Relaxed structures from a DFT study of interstitial Cu at the Frank partial of interstitial type in Si (Fd-3m)

They can include metastable forms and reference structures, such as a clean host or a free molecule. Learned potentials proposed many of the starting structures, and made any amorphous part.

The defect in the dipole's cell (CuSi624, net moment 1 μB), relaxed in r2SCAN:
625
Lattice="20.0514 -20.3168 -0.0005 20.2121 20.3168 -0.0013 0 0 15.3992" pbc="T T T"
Si 25.356 -12.4 0.02
Si 18.643 -9.762 0.018
Si 14.133 -9.128 0.004
Si 20.89 -9.022 0.039
Si 14.144 -6.745 0.043
Si 25.562 6.807 0.038
Si 18.803 9.021 0.038
Si 25.583 9.197 0.001
Si 21.051 9.774 0.017
Si 14.339 12.394 0.02
Si 25.37 -10.059 0.058
Si 27.656 -9.535 0.102
Si 27.652 -7.156 0.118
Si 20.91 -6.675 0.078
Si 29.923 -6.593 0.128
Si 23.185 -6.004 0.099
Si 16.377 -5.885 0.067
Si 23.217 -3.637 0.137
Si 16.388 -3.509 0.118
Si 11.802 -2.805 0.12
Si 18.665 -2.734 0.128
Si 21.042 2.751 0.125
Si 27.926 3.231 0.09
Si 23.318 3.537 0.113
Si 16.456 3.604 0.139
Si 23.333 5.92 0.064
Si 16.5 5.979 0.099
Si 9.779 6.556 0.131
Si 18.779 6.67 0.077
Si 12.044 7.133 0.118
Si 12.043 9.513 0.101
Si 14.325 10.05 0.058
Si 29.938 -4.206 0.167
Si 25.498 -2.954 0.163
Si 18.714 -0.363 0.191
Si 20.988 0.379 0.19
Si 14.169 2.894 0.167
Si 9.758 4.16 0.176
Si 25.433 -0.552 0.28
Si 14.178 0.475 0.28
Si 11.916 -0.292 0.426
Cu 29.306 1.461 0.363
Si 27.725 -0.191 0.468
Si 8.296 -1.334 1.472
Si 31.363 1.4 1.54
Si 6.008 -1.132 1.596
Si 33.652 1.154 1.58
Si 35.835 -1.942 1.743
Si 33.723 -1.109 1.684
Si 5.949 1.128 1.653
Si 3.838 1.957 1.738
Si 37.802 1.983 1.733
Si 22.081 18.353 1.731
Si 19.933 19.161 1.75
Si 19.737 -19.145 1.75
Si 17.556 -15.992 1.837
Si 6.387 -4.759 1.84
Si 8.505 -3.627 1.84
Si 33.323 4.826 1.846
Si 22.129 16.012 1.835
Si 24.115 -16.062 1.869
Si 19.752 -15.203 1.855
Si 26.441 -13.256 1.944
Si 13.092 -13.167 1.87
Si 19.75 -12.873 1.898
Si 15.273 -12.21 1.891
Si 21.985 -12.15 1.92
Si 15.278 -9.855 1.927
Si 10.812 -9.549 1.892
Si 17.505 -9.01 1.948
Si 10.86 -7.176 1.889
Si 33.331 -4.744 1.9
Si 35.622 -4.245 1.869
Si 31.201 3.727 1.853
Si 6.36 4.736 1.898
Si 28.841 7.251 1.89
Si 22.2 9.036 1.945
Si 28.89 9.62 1.895
Si 24.426 9.9 1.925
Si 17.708 12.154 1.919
Si 24.434 12.256 1.886
Si 19.941 12.886 1.896
Si 13.255 13.247 1.946
Si 26.617 13.233 1.866
Si 19.935 15.218 1.853
Si 28.742 -10.451 2.031
Si 22.005 -9.816 1.961
Si 24.282 -9.197 1.986
Si 31.006 -7.517 2.041
Si 24.301 -6.837 2.022
Si 17.521 -6.649 1.989
Si 26.582 -6.228 2.048
Si 12.981 -6.017 1.972
Si 19.782 -5.882 2.008
Si 12.971 -3.584 2.036
Si 19.813 -3.518 2.049
Si 15.232 -2.73 2.05
Si 24.478 2.753 2.037
Si 19.889 3.531 2.047
Si 19.922 5.895 2.006
Si 26.71 6.097 1.983
Si 13.112 6.202 2.047
Si 22.183 6.673 1.986
Si 15.392 6.824 2.021
Si 8.695 7.488 2.042
Si 15.414 9.187 1.985
Si 17.688 9.818 1.96
Si 10.959 10.425 2.031
Si 26.613 -3.826 2.085
Si 22.1 -2.794 2.066
Si 22.123 -0.413 2.123
Si 17.574 0.424 2.123
Si 17.601 2.8 2.066
Si 10.794 3.155 2.136
Si 26.713 3.68 2.056
Si 13.074 3.797 2.083
Si 28.912 -3.263 2.163
Si 15.308 -0.337 2.177
Si 24.386 0.351 2.181
Si 10.877 0.719 2.426
Si 28.821 -0.877 2.497
Si 8.824 -0.065 3.334
Si 30.851 0.059 3.36
Si 5.03 -1.922 3.543
Si 34.628 1.951 3.537
Si 32.531 -1.595 3.603
Si 2.875 -1.155 3.647
Si 36.785 1.175 3.642
Si 7.149 1.598 3.573
Si 20.751 -18.342 3.679
Si 36.835 -1.139 3.667
Si 2.837 1.157 3.663
Si 18.922 18.358 3.68
Si 20.827 -16 3.775
Si 23.045 -15.265 3.797
Si 16.468 -15.222 3.77
Si 23.076 -12.953 3.842
Si 16.431 -12.899 3.811
Si 18.644 -12.096 3.828
Si 11.956 -10.215 3.817
Si 9.711 -6.525 3.804
Si 5.181 -4.21 3.756
Si 9.73 -4.138 3.789
Si 32.249 -3.887 3.822
Si 7.445 3.881 3.82
Si 29.96 4.194 3.795
Si 34.51 4.243 3.759
Si 29.987 6.582 3.801
Si 32.123 7.739 3.797
Si 27.744 10.272 3.821
Si 21.053 12.115 3.825
Si 27.789 12.632 3.798
Si 23.265 12.927 3.808
Si 16.617 12.958 3.841
Si 23.225 15.248 3.766
Si 16.643 15.273 3.797
Si 18.857 16.014 3.774
Si 25.356 -12.4 3.871
Si 25.371 -10.059 3.909
Si 18.649 -9.756 3.869
Si 14.117 -9.153 3.854
Si 20.897 -9.012 3.889
Si 14.135 -6.762 3.893
Si 20.922 -6.661 3.929
Si 23.2 -5.978 3.949
Si 16.37 -5.894 3.918
Si 27.905 2.828 3.946
Si 23.335 5.917 3.914
Si 16.5 5.979 3.949
Si 18.779 6.67 3.927
Si 25.56 6.822 3.902
Si 18.803 9.021 3.888
Si 25.582 9.208 3.859
Si 21.05 9.774 3.867
Si 14.326 10.05 3.909
Si 14.34 12.393 3.872
Si 27.657 -9.535 3.953
Si 27.655 -7.156 3.971
Si 29.928 -6.606 3.993
Si 29.949 -4.226 4.05
Si 23.242 -3.602 3.988
Si 16.384 -3.515 3.968
Si 25.529 -2.899 4.015
Si 11.802 -2.804 3.971
Si 18.662 -2.737 3.978
Si 18.712 -0.365 4.041
Si 20.986 0.377 4.041
Si 21.044 2.751 3.974
Si 14.17 2.893 4.016
Si 23.324 3.532 3.961
Si 16.456 3.604 3.989
Si 9.758 4.16 4.026
Si 9.779 6.555 3.982
Si 12.045 7.133 3.969
Si 12.043 9.513 3.953
Si 25.518 -0.476 4.126
Si 14.177 0.474 4.129
Si 11.916 -0.292 4.276
Si 27.781 0.284 4.268
Si 8.295 -1.333 5.322
Si 31.379 1.352 5.336
Si 6.007 -1.131 5.446
Si 33.667 1.151 5.448
Si 33.736 -1.111 5.524
Si 5.947 1.129 5.503
Si 19.733 -19.144 5.598
Si 35.843 -1.947 5.594
Si 3.836 1.956 5.589
Si 37.797 1.983 5.579
Si 22.08 18.355 5.581
Si 19.932 19.162 5.601
Si 24.115 -16.062 5.719
Si 17.559 -15.991 5.688
Si 19.754 -15.202 5.705
Si 13.077 -13.198 5.718
Si 19.753 -12.871 5.748
Si 15.261 -12.225 5.738
Si 10.81 -9.56 5.742
Si 10.859 -7.183 5.738
Si 6.385 -4.757 5.692
Si 33.334 -4.738 5.749
Si 35.626 -4.248 5.72
Si 8.504 -3.626 5.691
Si 31.184 3.655 5.689
Si 6.361 4.736 5.748
Si 33.301 4.791 5.691
Si 28.839 7.227 5.737
Si 28.89 9.606 5.741
Si 24.431 12.26 5.74
Si 19.941 12.886 5.746
Si 26.614 13.236 5.717
Si 19.935 15.218 5.703
Si 22.127 16.014 5.683
Si 26.442 -13.257 5.794
Si 21.988 -12.146 5.77
Si 15.272 -9.867 5.775
Si 22.01 -9.811 5.811
Si 24.286 -9.188 5.835
Si 17.501 -9.015 5.797
Si 17.519 -6.654 5.838
Si 12.979 -6.022 5.821
Si 26.724 6.051 5.813
Si 22.183 6.671 5.836
Si 22.199 9.035 5.795
Si 15.414 9.186 5.835
Si 17.688 9.818 5.809
Si 24.422 9.905 5.779
Si 17.708 12.154 5.768
Si 13.255 13.251 5.797
Si 28.743 -10.451 5.881
Si 31.009 -7.522 5.9
Si 24.308 -6.825 5.87
Si 26.589 -6.211 5.896
Si 19.781 -5.882 5.857
Si 26.625 -3.803 5.931
Si 12.969 -3.588 5.885
Si 19.814 -3.519 5.898
Si 22.102 -2.79 5.916
Si 15.23 -2.733 5.9
Si 24.476 2.746 5.893
Si 17.601 2.799 5.916
Si 19.89 3.53 5.896
Si 26.736 3.606 5.871
Si 13.074 3.795 5.932
Si 19.921 5.894 5.856
Si 13.113 6.2 5.896
Si 15.392 6.823 5.871
Si 8.695 7.488 5.892
Si 10.961 10.422 5.886
Si 28.904 -3.167 5.982
Si 22.127 -0.413 5.971
Si 15.307 -0.339 6.027
Si 24.393 0.349 6.023
Si 17.573 0.423 5.973
Si 10.794 3.154 5.986
Si 28.814 -0.721 6.276
Si 10.877 0.719 6.276
Si 8.823 -0.064 7.184
Si 30.856 0.077 7.194
Si 5.029 -1.919 7.394
Si 32.53 -1.586 7.44
Si 7.148 1.597 7.423
Si 34.644 1.944 7.396
Si 20.746 -18.341 7.529
Si 2.872 -1.155 7.498
Si 36.837 -1.141 7.519
Si 2.834 1.157 7.512
Si 36.798 1.173 7.497
Si 18.923 18.356 7.532
Si 20.829 -16 7.625
Si 23.046 -15.264 7.647
Si 16.462 -15.224 7.617
Si 5.179 -4.206 7.606
Si 9.728 -4.142 7.638
Si 29.962 4.174 7.638
Si 34.505 4.235 7.606
Si 32.12 7.731 7.645
Si 27.786 12.624 7.645
Si 16.646 15.271 7.647
Si 23.223 15.253 7.615
Si 18.86 16.014 7.624
Si 23.078 -12.951 7.691
Si 16.428 -12.902 7.659
Si 25.358 -12.397 7.719
Si 18.642 -12.097 7.676
Si 11.956 -10.222 7.667
Si 18.648 -9.757 7.718
Si 14.116 -9.157 7.703
Si 20.897 -9.011 7.738
Si 14.135 -6.765 7.742
Si 9.709 -6.531 7.652
Si 32.248 -3.876 7.668
Si 7.444 3.88 7.669
Si 29.987 6.567 7.65
Si 25.569 6.789 7.738
Si 18.802 9.021 7.738
Si 25.584 9.186 7.7
Si 21.049 9.773 7.716
Si 27.742 10.26 7.666
Si 21.052 12.115 7.675
Si 14.341 12.394 7.721
Si 23.26 12.934 7.656
Si 16.618 12.956 7.691
Si 25.374 -10.054 7.757
Si 27.659 -9.529 7.801
Si 27.656 -7.147 7.817
Si 20.922 -6.66 7.778
Si 29.921 -6.57 7.828
Si 23.202 -5.975 7.798
Si 16.369 -5.895 7.766
Si 23.245 -3.599 7.837
Si 16.384 -3.516 7.817
Si 11.8 -2.807 7.82
Si 18.662 -2.738 7.827
Si 21.043 2.75 7.825
Si 27.897 2.826 7.813
Si 23.322 3.531 7.814
Si 16.457 3.603 7.838
Si 23.335 5.913 7.764
Si 16.5 5.978 7.799
Si 9.779 6.554 7.831
Si 18.778 6.669 7.777
Si 12.046 7.128 7.818
Si 12.046 9.504 7.801
Si 14.326 10.05 7.758
Si 29.937 -4.17 7.873
Si 25.531 -2.892 7.864
Si 18.713 -0.366 7.89
Si 20.988 0.377 7.889
Si 14.169 2.892 7.866
Si 9.758 4.159 7.876
Si 25.519 -0.469 7.976
Si 14.176 0.473 7.979
Si 11.915 -0.293 8.126
Si 27.777 0.3 8.125
Si 8.296 -1.332 9.17
Si 31.378 1.359 9.172
Si 6.008 -1.131 9.296
Si 33.665 1.151 9.3
Si 35.834 -1.945 9.443
Si 33.724 -1.111 9.372
Si 5.947 1.129 9.353
Si 3.835 1.956 9.438
Si 37.801 1.983 9.435
Si 22.08 18.354 9.434
Si 19.736 -19.145 9.452
Si 17.556 -15.992 9.536
Si 6.385 -4.756 9.539
Si 8.504 -3.626 9.539
Si 31.185 3.658 9.54
Si 33.303 4.792 9.54
Si 22.128 16.014 9.536
Si 19.932 19.161 9.453
Si 24.116 -16.062 9.569
Si 19.752 -15.202 9.554
Si 26.442 -13.257 9.643
Si 13.078 -13.198 9.566
Si 19.753 -12.871 9.596
Si 15.262 -12.225 9.587
Si 21.988 -12.146 9.618
Si 15.272 -9.867 9.625
Si 10.81 -9.562 9.59
Si 17.501 -9.016 9.646
Si 10.858 -7.185 9.586
Si 33.333 -4.737 9.594
Si 35.626 -4.247 9.567
Si 6.361 4.736 9.597
Si 28.841 7.222 9.586
Si 22.198 9.035 9.643
Si 28.89 9.602 9.589
Si 24.422 9.905 9.615
Si 17.708 12.154 9.619
Si 24.43 12.26 9.581
Si 19.941 12.886 9.597
Si 26.614 13.236 9.563
Si 13.254 13.253 9.643
Si 19.936 15.217 9.554
Si 28.742 -10.451 9.728
Si 22.009 -9.812 9.659
Si 24.285 -9.188 9.683
Si 31.007 -7.521 9.727
Si 24.307 -6.825 9.719
Si 17.518 -6.654 9.687
Si 26.588 -6.212 9.744
Si 12.979 -6.023 9.67
Si 19.781 -5.883 9.706
Si 12.969 -3.588 9.734
Si 19.813 -3.519 9.747
Si 15.229 -2.733 9.749
Si 24.474 2.746 9.748
Si 19.89 3.53 9.747
Si 26.733 3.606 9.733
Si 19.921 5.894 9.705
Si 26.724 6.052 9.669
Si 13.113 6.199 9.747
Si 22.183 6.671 9.684
Si 15.392 6.823 9.72
Si 8.695 7.488 9.74
Si 15.414 9.186 9.684
Si 17.688 9.818 9.66
Si 10.96 10.423 9.724
Si 26.624 -3.804 9.778
Si 28.903 -3.164 9.831
Si 22.101 -2.791 9.765
Si 22.125 -0.414 9.821
Si 17.573 0.422 9.822
Si 17.601 2.798 9.766
Si 10.794 3.154 9.835
Si 13.074 3.795 9.782
Si 15.307 -0.339 9.876
Si 24.389 0.348 9.873
Si 28.805 -0.718 10.129
Si 10.877 0.719 10.125
Si 8.823 -0.065 11.033
Si 30.85 0.09 11.032
Si 5.031 -1.921 11.244
Si 34.637 1.948 11.248
Si 32.514 -1.586 11.289
Si 2.875 -1.155 11.348
Si 36.792 1.174 11.35
Si 7.149 1.598 11.272
Si 20.75 -18.342 11.381
Si 36.83 -1.141 11.367
Si 2.837 1.157 11.364
Si 18.918 18.357 11.383
Si 20.827 -16.001 11.474
Si 23.044 -15.266 11.496
Si 16.464 -15.222 11.466
Si 23.075 -12.953 11.54
Si 16.43 -12.9 11.507
Si 18.643 -12.097 11.524
Si 11.956 -10.218 11.517
Si 9.71 -6.525 11.5
Si 5.181 -4.21 11.456
Si 9.729 -4.138 11.486
Si 32.247 -3.881 11.514
Si 7.445 3.881 11.519
Si 29.966 4.179 11.489
Si 34.506 4.24 11.456
Si 29.991 6.573 11.503
Si 32.123 7.735 11.494
Si 25.58 9.209 11.54
Si 27.743 10.271 11.51
Si 21.053 12.115 11.525
Si 27.788 12.632 11.491
Si 23.265 12.927 11.506
Si 16.616 12.958 11.541
Si 23.225 15.248 11.465
Si 16.643 15.272 11.496
Si 18.858 16.014 11.474
Si 25.356 -12.401 11.568
Si 25.37 -10.06 11.605
Si 18.648 -9.757 11.566
Si 27.656 -9.536 11.649
Si 14.117 -9.155 11.552
Si 20.896 -9.013 11.587
Si 14.135 -6.764 11.592
Si 20.92 -6.663 11.627
Si 23.199 -5.98 11.647
Si 16.369 -5.895 11.616
Si 23.335 5.917 11.614
Si 16.5 5.979 11.648
Si 18.779 6.67 11.627
Si 25.558 6.824 11.573
Si 18.803 9.021 11.588
Si 12.043 9.513 11.649
Si 21.05 9.774 11.566
Si 14.325 10.05 11.607
Si 14.339 12.393 11.568
Si 27.652 -7.158 11.663
Si 29.924 -6.605 11.661
Si 29.944 -4.225 11.69
Si 23.24 -3.604 11.686
Si 16.383 -3.515 11.667
Si 25.526 -2.904 11.713
Si 11.801 -2.805 11.669
Si 18.661 -2.738 11.676
Si 18.712 -0.366 11.74
Si 20.986 0.377 11.739
Si 21.044 2.75 11.677
Si 27.901 2.824 11.673
Si 14.169 2.893 11.716
Si 23.323 3.533 11.667
Si 16.456 3.603 11.688
Si 9.758 4.16 11.726
Si 9.779 6.556 11.681
Si 12.044 7.134 11.667
Si 25.508 -0.481 11.824
Si 14.177 0.474 11.829
Si 11.916 -0.292 11.975
Si 27.761 0.277 11.986
Si 8.296 -1.333 13.021
Si 31.361 1.372 13.019
Si 6.009 -1.132 13.146
Si 33.652 1.156 13.149
Si 33.715 -1.108 13.218
Si 5.949 1.129 13.203
Si 19.735 -19.145 13.301
Si 35.827 -1.943 13.293
Si 3.838 1.957 13.288
Si 37.799 1.983 13.284
Si 22.081 18.353 13.282
Si 19.933 19.161 13.301
Si 24.115 -16.062 13.419
Si 17.556 -15.992 13.386
Si 19.751 -15.204 13.404
Si 13.085 -13.185 13.415
Si 19.75 -12.873 13.446
Si 15.268 -12.219 13.435
Si 10.812 -9.55 13.439
Si 10.859 -7.176 13.435
Si 6.387 -4.759 13.39
Si 33.332 -4.742 13.441
Si 35.623 -4.246 13.417
Si 8.505 -3.627 13.39
Si 31.185 3.685 13.401
Si 6.36 4.737 13.447
Si 33.307 4.803 13.388
Si 28.845 7.249 13.432
Si 28.889 9.62 13.434
Si 24.434 12.256 13.435
Si 19.941 12.886 13.446
Si 26.617 13.233 13.414
Si 19.935 15.217 13.403
Si 22.129 16.012 13.384
Si 26.441 -13.256 13.493
Si 21.985 -12.151 13.468
Si 15.275 -9.861 13.474
Si 22.004 -9.817 13.509
Si 24.28 -9.199 13.533
Si 17.503 -9.014 13.495
Si 17.519 -6.652 13.537
Si 12.981 -6.017 13.52
Si 26.714 3.693 13.531
Si 26.71 6.104 13.497
Si 22.182 6.674 13.534
Si 22.2 9.036 13.494
Si 15.414 9.187 13.534
Si 17.688 9.819 13.51
Si 24.426 9.9 13.471
Si 17.708 12.155 13.468
Si 13.253 13.249 13.492
Si 28.741 -10.451 13.579
Si 31.005 -7.516 13.583
Si 24.298 -6.839 13.567
Si 26.579 -6.233 13.592
Si 19.781 -5.883 13.555
Si 26.612 -3.833 13.623
Si 12.97 -3.585 13.584
Si 19.812 -3.519 13.597
Si 28.91 -3.269 13.636
Si 22.099 -2.795 13.614
Si 15.231 -2.731 13.599
Si 17.6 2.799 13.616
Si 24.482 2.754 13.602
Si 19.888 3.531 13.596
Si 13.074 3.797 13.632
Si 19.921 5.895 13.555
Si 13.112 6.202 13.596
Si 15.392 6.824 13.57
Si 8.695 7.489 13.59
Si 10.959 10.426 13.578
Si 22.123 -0.415 13.671
Si 15.307 -0.337 13.726
Si 24.388 0.348 13.718
Si 17.574 0.424 13.673
Si 10.794 3.155 13.685
Si 28.802 -0.875 13.918
Si 10.878 0.719 13.975
Si 30.843 -0.017 14.796
Si 8.824 -0.065 14.883
Si 5.031 -1.922 15.093
Si 7.15 1.597 15.123
Si 34.637 1.957 15.087
Si 20.751 -18.342 15.229
Si 32.545 -1.612 15.155
Si 2.875 -1.156 15.196
Si 36.831 -1.139 15.215
Si 2.837 1.156 15.212
Si 36.791 1.175 15.199
Si 18.919 18.357 15.23
Si 20.827 -16 15.324
Si 23.045 -15.265 15.346
Si 16.464 -15.222 15.317
Si 5.182 -4.21 15.305
Si 9.73 -4.14 15.338
Si 34.504 4.247 15.306
Si 30.02 4.358 15.342
Si 32.165 7.806 15.344
Si 27.79 12.627 15.344
Si 23.226 15.248 15.315
Si 16.642 15.273 15.347
Si 18.857 16.014 15.324
Si 23.075 -12.953 15.39
Si 16.427 -12.9 15.358
Si 18.64 -12.1 15.376
Si 11.979 -10.17 15.366
Si 9.711 -6.528 15.352
Si 32.247 -3.901 15.368
Si 7.445 3.881 15.369
Si 30.048 6.704 15.353
Si 27.744 10.265 15.365
Si 21.054 12.115 15.375
Si 23.265 12.927 15.356
Si 16.616 12.958 15.391
